Relaxed crystal structures

DyZrB4 (P6/mmm), relaxed in r2SCAN:
{"group": "P6/mmm", "cell": {"a": 3.217, "c": 7.44}, "sites": [["Dy", "1a", 0, 0, 0], ["Zr", "1b", 0, 0, 0.5], ["B", "4h", "1/3", "2/3", 0.2646]]}

ThMoB4 (Cmmm), relaxed in r2SCAN:
{"group": "Cmmm", "cell": {"a": 7.497, "b": 9.624, "c": 3.789}, "sites": [["Th", "4i", 0, 0.3019, 0], ["Mo", "4g", 0.1706, 0, 0], ["B", "4h", 0.3704, 0, 0.5], ["B", "8q", 0.2207, 0.1558, 0.5], ["B", "4j", 0, 0.0898, 0.5]]}

ScReB4 (Cmmm), relaxed in r2SCAN:
{"group": "Cmmm", "cell": {"a": 7.208, "b": 9.16, "c": 3.505}, "sites": [["Sc", "4i", 0, 0.2983, 0], ["Re", "4g", 0.1774, 0, 0], ["B", "4h", 0.3792, 0, 0.5], ["B", "8q", 0.2252, 0.159, 0.5], ["B", "4j", 0, 0.0947, 0.5]]}

YReB4 (Cmmm), relaxed in r2SCAN:
{"group": "Cmmm", "cell": {"a": 7.344, "b": 9.387, "c": 3.604}, "sites": [["Y", "4i", 0, 0.3007, 0], ["Re", "4g", 0.1738, 0, 0], ["B", "4h", 0.3742, 0, 0.5], ["B", "8q", 0.2225, 0.1568, 0.5], ["B", "4j", 0, 0.0918, 0.5]]}

LuReB4 (Cmmm), relaxed in r2SCAN:
{"group": "Cmmm", "cell": {"a": 7.28, "b": 9.285, "c": 3.564}, "sites": [["Lu", "4i", 0, 0.3002, 0], ["Re", "4g", 0.1756, 0, 0], ["B", "4h", 0.3768, 0, 0.5], ["B", "8q", 0.2237, 0.1579, 0.5], ["B", "4j", 0, 0.093, 0.5]]}

LuReB4 (Cmmm), relaxed in PBEsol:
{"group": "Cmmm", "cell": {"a": 7.258, "b": 9.248, "c": 3.523}, "sites": [["Lu", "4i", 0, 0.2999, 0], ["Re", "4g", 0.1763, 0, 0], ["B", "4h", 0.3775, 0, 0.5], ["B", "8q", 0.2246, 0.1581, 0.5], ["B", "4j", 0, 0.0933, 0.5]]}

LuAlB4 (Cmmm), relaxed in r2SCAN:
{"group": "Cmmm", "cell": {"a": 7.266, "b": 9.253, "c": 3.493}, "sites": [["Lu", "4i", 0, 0.3001, 0], ["Al", "4g", 0.1798, 0, 0], ["B", "4h", 0.379, 0, 0.5], ["B", "8q", 0.2231, 0.1598, 0.5], ["B", "4j", 0, 0.0929, 0.5]]}

ScBeB4 (Cmmm), relaxed in r2SCAN:
{"group": "Cmmm", "cell": {"a": 7.052, "b": 9.03, "c": 3.194}, "sites": [["Sc", "4i", 0, 0.3021, 0], ["Be", "4g", 0.1738, 0, 0], ["B", "4h", 0.3773, 0, 0.5], ["B", "8q", 0.2236, 0.1582, 0.5], ["B", "4j", 0, 0.0921, 0.5]]}

MgRuB4 (Cmmm), relaxed in r2SCAN:
{"group": "Cmmm", "cell": {"a": 7.181, "b": 9.144, "c": 3.418}, "sites": [["Mg", "4i", 0, 0.3019, 0], ["Ru", "4g", 0.1797, 0, 0], ["B", "4h", 0.379, 0, 0.5], ["B", "8q", 0.2243, 0.16, 0.5], ["B", "4j", 0, 0.0941, 0.5]]}

MgMoB4 (Cmmm), relaxed in r2SCAN:
{"group": "Cmmm", "cell": {"a": 7.386, "b": 9.439, "c": 3.349}, "sites": [["Mg", "4i", 0, 0.3041, 0], ["Mo", "4g", 0.1727, 0, 0], ["B", "4h", 0.3831, 0, 0.5], ["B", "8q", 0.2272, 0.162, 0.5], ["B", "4j", 0, 0.0991, 0.5]]}

LuTcB4 (Cmmm), relaxed in r2SCAN:
{"group": "Cmmm", "cell": {"a": 7.274, "b": 9.276, "c": 3.545}, "sites": [["Lu", "4i", 0, 0.3004, 0], ["Tc", "4g", 0.1751, 0, 0], ["B", "4h", 0.3768, 0, 0.5], ["B", "8q", 0.2239, 0.1581, 0.5], ["B", "4j", 0, 0.0926, 0.5]]}

ScTcB4 (Cmmm), relaxed in r2SCAN:
{"group": "Cmmm", "cell": {"a": 7.202, "b": 9.155, "c": 3.48}, "sites": [["Sc", "4i", 0, 0.2986, 0], ["Tc", "4g", 0.1766, 0, 0], ["B", "4h", 0.3792, 0, 0.5], ["B", "8q", 0.2254, 0.1592, 0.5], ["B", "4j", 0, 0.0945, 0.5]]}

LuTcB4 (P6/mmm), relaxed in r2SCAN:
{"group": "P6/mmm", "cell": {"a": 3.131, "c": 6.833}, "sites": [["Lu", "1a", 0, 0, 0], ["Tc", "1b", 0, 0, 0.5], ["B", "4h", "1/3", "2/3", 0.2698]]}

LuTcB4 (Pmma), relaxed in r2SCAN:
{"group": "Pmma", "cell": {"a": 3.087, "b": 3.537, "c": 10.635}, "sites": [["Tc", "2e", 0.25, 0, 0.1209], ["Lu", "2e", 0.25, 0, 0.6335], ["B", "2f", 0.25, 0.5, 0.9615], ["B", "2f", 0.25, 0.5, 0.802], ["B", "2f", 0.25, 0.5, 0.2797], ["B", "2f", 0.25, 0.5, 0.4577]]}
